Relaxed structures: C2/m TaAs2(100) on C2/c Ta2O5(110)

4 cells of TaAs2(100) on 3 of Ta2O5(110), with [010] along [1-10]; the film is strained by +3.9% and −0.1% in the plane and −0.8% along its normal. The learned potential PET-MAD placed the film on the substrate, for up to three pairs of terminations. DFT then relaxed up to 6 Å on each side of the interface, with the rest of the substrate held and the rest of the film rigid, and the same atoms of each slab alone.

The interface (48 As, 120 O and 72 Ta atoms), relaxed in r2SCAN+rVV10:
240
Lattice="-1.585 6.6548 0 -14.9476 -6.6548 0 0 0 43.2" pbc="T T F"
O -13.883 -0.141 6.776
O -8.372 -0.141 6.776
O -2.861 -0.141 6.776
O -12.857 -3.205 6.909
O -7.346 -3.205 6.909
O -3.42 3.45 6.909
Ta -12.804 -5.032 7.423
Ta -8.878 1.623 7.423
Ta -3.367 1.623 7.423
O -15.318 -2.729 7.83
O -9.807 -2.729 7.83
O -5.881 3.926 7.83
O -14.514 -5.247 7.929
O -10.588 1.407 7.929
O -5.077 1.407 7.929
Ta -13.658 -1.652 8.019
Ta -8.148 -1.652 8.019
Ta -4.222 5.003 8.019
O -11.61 -4.892 8.787
O -7.684 1.763 8.787
O -2.173 1.763 8.787
O -12.096 -1.028 8.867
O -6.585 -1.028 8.867
O -2.66 5.627 8.867
Ta -15.474 -3.965 9.252
Ta -9.963 -3.965 9.252
O -14.812 -0.696 9.343
O -9.301 -0.696 9.343
O -3.79 -0.696 9.343
Ta -6.038 2.69 9.252
O -13.653 -3.132 9.679
O -8.142 -3.132 9.679
O -4.216 3.523 9.679
O -10.936 -2.797 10.413
Ta -16.37 -0.648 10.387
Ta -10.859 -0.648 10.387
Ta -5.348 -0.648 10.387
O -7.01 3.858 10.413
O -1.499 3.858 10.413
O -15.063 -5.469 10.49
O -11.137 1.186 10.49
O -5.626 1.186 10.49
O -12.386 -5.09 11.41
O -8.46 1.565 11.41
O -2.949 1.565 11.41
Ta -12.751 -3.217 11.456
Ta -7.24 -3.217 11.456
O -12.643 -1.109 11.509
O -7.132 -1.109 11.509
Ta -3.314 3.437 11.456
O -3.206 5.546 11.509
O -15.412 -0.868 12.189
O -9.901 -0.868 12.189
O -4.391 -0.868 12.189
O -14.288 -3.242 12.449
O -8.778 -3.242 12.449
O -4.852 3.413 12.449
Ta -13.624 0.199 12.674
Ta -8.113 0.199 12.674
Ta -2.602 0.199 12.674
O -11.533 -3.044 12.958
O -7.607 3.611 12.958
O -2.096 3.611 12.958
O -12.095 0.906 13.427
O -6.585 0.906 13.427
O -1.074 0.906 13.427
Ta -15.515 -2.336 13.71
Ta -10.004 -2.336 13.71
Ta -6.078 4.319 13.71
O -13.266 -5.55 13.936
O -9.34 1.105 13.936
O -3.829 1.105 13.936
O -13.727 -1.27 14.196
O -8.216 -1.27 14.196
O -4.29 5.385 14.196
O -10.972 -1.017 14.844
O -5.461 -1.017 14.844
O -1.535 5.638 14.844
Ta -14.795 -5.561 14.968
O -15.155 -3.684 15.017
O -9.644 -3.684 15.017
Ta -10.869 1.094 14.968
Ta -5.358 1.094 14.968
O -5.718 2.971 15.017
O -12.399 -3.35 15.874
Ta -12.76 -1.473 15.923
Ta -7.249 -1.473 15.923
O -8.474 3.305 15.874
O -2.963 3.305 15.874
Ta -3.323 5.182 15.923
O -12.657 0.638 16.048
O -7.146 0.638 16.048
O -1.635 0.638 16.048
O -13.827 -5.764 16.696
O -9.901 0.891 16.696
O -4.391 0.891 16.696
O -14.288 -1.484 16.956
O -8.778 -1.484 16.956
O -4.852 5.171 16.956
Ta -12.039 -4.697 17.181
Ta -8.113 1.957 17.181
Ta -2.603 1.957 17.181
O -11.533 -1.285 17.465
O -6.022 -1.285 17.465
O -2.096 5.37 17.465
O -10.51 -3.99 17.934
O -6.585 2.665 17.934
O -1.074 2.665 17.934
Ta -15.515 -0.578 18.217
Ta -10.004 -0.578 18.217
Ta -4.493 -0.578 18.217
O -13.266 -3.792 18.442
O -9.34 2.863 18.442
O -3.829 2.863 18.442
O -13.727 0.489 18.703
O -8.216 0.489 18.703
O -2.705 0.489 18.703
O -14.908 -5.925 19.351
Ta -9.31 -3.786 19.437
O -10.951 0.742 19.369
O -5.5 0.732 19.368
Ta -14.802 -3.807 19.458
O -15.162 -1.933 19.503
O -9.643 -1.916 19.523
Ta -5.36 2.873 19.455
O -5.752 4.732 19.518
O -6.975 -1.591 20.416
Ta -12.734 0.234 20.445
Ta -7.183 0.254 20.444
O -11.055 -4.225 20.508
O -12.388 -1.586 20.457
Ta -1.722 0.218 20.481
O -7.205 2.426 20.531
O -1.651 2.411 20.526
O -3.069 5.021 20.48
O -13.844 -3.935 21.176
O -4.46 2.716 21.195
O -9.995 2.726 21.252
O -14.305 0.235 21.416
O -3.308 0.274 21.449
O -8.837 0.228 21.548
Ta -12.066 -3.11 21.737
Ta -2.643 3.535 21.722
Ta -8.11 3.643 21.726
O -6.058 0.548 21.962
O -0.5 0.52 21.96
O -11.557 0.625 22.023
O -15.983 -2.229 22.272
O -6.53 4.45 22.318
O -10.471 -2.223 22.439
Ta -9.915 1.251 22.646
Ta -13.847 -5.53 22.777
Ta -4.448 1.159 22.818
O -12.172 -4.451 23.049
O -7.605 -1.803 23.007
O -13.072 -1.941 23.088
O -2.796 2.225 23.099
O -8.366 2.362 23.135
O -3.618 4.706 23.223
Ta -14.775 -2.191 23.658
O -14.654 -4.112 23.815
Ta -9.241 -1.906 23.762
Ta -5.326 4.482 23.765
O -5.313 2.564 23.889
O -15.183 -0.278 24.044
O -4.245 -0.261 24.038
O -9.841 -0.019 24.272
O -9.166 -3.749 24.416
As -15.614 -2.817 26.111
As -7.458 -1.318 26.175
As -14.781 -6.232 26.303
Ta -9.769 -0.206 26.323
As -8.328 2.01 26.276
As -11.864 -3.878 26.425
Ta -9.09 -3.317 26.37
As -12.642 -0.599 26.386
As -5.563 4.397 26.405
As -4.62 1.114 26.551
Ta -1.987 1.667 26.761
Ta -2.876 5.037 26.778
As -11.574 1.312 27.928
Ta -14.24 0.79 28.047
Ta -13.487 -2.527 28.064
As -10.816 -1.989 28.051
Ta -5.556 -0.867 28.079
Ta -6.351 2.452 28.075
As -2.947 -0.273 28.238
As -3.71 3.058 28.241
As -7.203 -3.023 28.496
As -7.996 0.347 28.482
As -15.087 -4.658 28.616
As -15.911 -1.305 28.619
As -12.585 -4.095 30.1
As -13.38 -0.765 30.102
As -5.534 0.884 30.121
As -6.315 4.212 30.106
As -9.869 -1.806 30.448
As -10.653 1.521 30.447
As -1.97 -0.118 30.516
As -2.763 3.186 30.506
Ta -14.236 -6.202 30.631
Ta -15.033 -2.876 30.626
Ta -7.184 -1.24 30.596
Ta -7.973 2.097 30.601
Ta -10.701 -3.736 32.087
Ta -11.493 -0.409 32.087
Ta -3.623 1.255 32.087
Ta -4.416 4.582 32.087
As -8.031 -3.166 32.193
As -8.823 0.162 32.193
As -0.953 1.825 32.193
As -1.746 5.153 32.193
As -13.163 -2.521 32.618
As -5.293 -0.857 32.618
As -13.955 0.807 32.618
As -6.085 2.47 32.618
As -10.642 -1.977 34.113
As -2.772 -0.313 34.113
As -11.435 1.35 34.113
As -3.564 3.014 34.113
As -14.971 -4.631 34.504
As -7.101 -2.967 34.504
As -15.764 -1.303 34.504
As -7.894 0.36 34.504
Ta -12.307 -4.095 34.681
Ta -13.1 -0.767 34.681
Ta -5.23 0.897 34.681
Ta -6.022 4.224 34.681
Ta -8.798 -1.599 35.989
Ta -0.928 0.064 35.989
Ta -9.59 1.728 35.989
Ta -1.72 3.392 35.989
As -14.001 -2.748 36.264
As -6.131 -1.084 36.264
As -14.794 0.58 36.264
As -6.924 2.243 36.264
As -10.212 -3.676 36.526
As -11.004 -0.348 36.526
As -3.134 1.315 36.526
As -3.927 4.643 36.526

The strained slab of C2/m TaAs2(100) alone (48 As and 24 Ta atoms), relaxed in r2SCAN+rVV10:
72
Lattice="-1.585 6.6548 0 -14.9476 -6.6548 0 0 0 24" pbc="T T F"
As -14.934 -6.335 6.744
As -15.726 -3.007 6.744
As -7.856 -1.344 6.744
As -8.649 1.984 6.744
As -11.884 -3.94 7.04
As -12.676 -0.612 7.04
As -4.806 1.051 7.04
As -5.599 4.378 7.04
Ta -9.213 -3.402 7.383
Ta -10.005 -0.075 7.383
Ta -2.135 1.589 7.383
Ta -2.928 4.917 7.383
Ta -13.557 -2.576 8.684
Ta -5.687 -0.912 8.684
Ta -14.35 0.751 8.684
Ta -6.479 2.415 8.684
As -10.937 -2.033 8.849
As -3.066 -0.369 8.849
As -11.729 1.294 8.849
As -3.859 2.958 8.849
As -15.186 -4.689 9.206
As -7.316 -3.026 9.206
As -15.979 -1.362 9.206
As -8.109 0.302 9.206
As -12.696 -4.144 10.739
As -13.488 -0.816 10.739
As -5.618 0.848 10.739
As -6.411 4.175 10.739
As -9.954 -1.837 11.145
As -2.084 -0.173 11.145
As -10.746 1.49 11.145
As -2.876 3.154 11.145
Ta -14.346 -6.254 11.258
Ta -15.139 -2.926 11.258
Ta -7.268 -1.263 11.258
Ta -8.061 2.065 11.258
Ta -10.805 -3.777 12.74
Ta -11.598 -0.449 12.74
Ta -3.728 1.214 12.74
Ta -4.52 4.542 12.74
As -8.135 -3.206 12.845
As -8.928 0.121 12.845
As -1.057 1.785 12.845
As -1.85 5.112 12.845
As -13.267 -2.561 13.271
As -5.397 -0.898 13.271
As -14.06 0.766 13.271
As -6.19 2.43 13.271
As -10.746 -2.018 14.765
As -2.876 -0.354 14.765
As -11.539 1.31 14.765
As -3.669 2.973 14.765
As -15.076 -4.672 15.156
As -7.206 -3.008 15.156
As -15.868 -1.344 15.156
As -7.998 0.32 15.156
Ta -12.412 -4.135 15.334
Ta -13.204 -0.808 15.334
Ta -5.334 0.856 15.334
Ta -6.127 4.183 15.334
Ta -8.902 -1.64 16.641
Ta -1.032 0.024 16.641
Ta -9.694 1.687 16.641
Ta -1.825 3.351 16.641
As -14.106 -2.788 16.916
As -6.235 -1.125 16.916
As -14.898 0.539 16.916
As -7.028 2.203 16.916
As -10.316 -3.716 17.179
As -11.109 -0.389 17.179
As -3.239 1.275 17.179
As -4.031 4.602 17.179
